Crystal record: CsKRbAu3As2 (R-3m)

This crystal was built from CsRb2Au3As2 (R-3m; itself a constructed crystal) by making a 2 + 2 superlattice of Rb and K (0001) planes (on the ordered crystal's own axes).

The geometry is from HSE06 (VASP, 450 eV cutoff) under symmetry constraints. Values from r2SCAN (VASP) and the machine-learned potential PET-OMAD-S+D3(BJ) follow a separate relaxation.

Computing times, on virtual CPUs of a shared Intel Xeon server
Method | k-points | One run
HSE06 (VASP) | 3×3×3 | 26 min on 16 CPUs
r2SCAN (VASP) | 5×5×5 | 4.7 min on 6 CPUs
OFR2 (VASP) | 5×5×5 | 15 min on 4 CPUs
PET-OMAD-S+D3(BJ) | n/a | under 1 s on 1 CPU
One run is the wall time to compute the 16-atom cell from scratch, at fixed geometry with those k-points, plus any analysis of its bands, orbitals and charges, which differs between methods. Semilocal runs correct the energies, forces and stresses of HSE06 (VASP) for a coarse k-mesh, and a single run's time leaves them out.

The HSE06 k-mesh is coarse, which can put its gap about 0.05 eV off.

The crystal is trigonal (R-3m). Its primitive cell in POSCAR format:
CsKRbAu3As2
1.0
6.4252 0 0
-3.2126 5.5644 0
0 3.7096 13.8525
As K Rb Cs Au
4 2 2 2 6
Direct
0.8764 0.7529 0.3707
0.3763 0.7525 0.8712
0.6236 0.2471 0.1293
0.1237 0.2475 0.6288
0.293 0.5861 0.1209
0.207 0.4139 0.3791
0.7936 0.5871 0.6194
0.7064 0.4129 0.8806
0.9998 0.9996 0.0006
0.5002 0.0004 0.4994
0.75 0 0.25
0.25 0 0.75
0.75 0.5 0.25
0.25 0.5 0.75
0.25 0 0.25
0.75 0 0.75

Band gap (eV): HSE06 gives 1.78, r2SCAN gives 1.44
Formation energy (eV/atom): HSE06 gives −0.555, r2SCAN gives −0.611, PET-OMAD-S+D3(BJ) gives −0.427
Volume per atom (Å³): HSE06 gives 30.95, r2SCAN gives 30.20, PET-OMAD-S+D3(BJ) gives 26.47
Bulk modulus (GPa): PET-OMAD-S+D3(BJ) gives 32

At 0 K, PET-OMAD-S+D3(BJ) finds no imaginary vibration in a supercell of 64 atoms.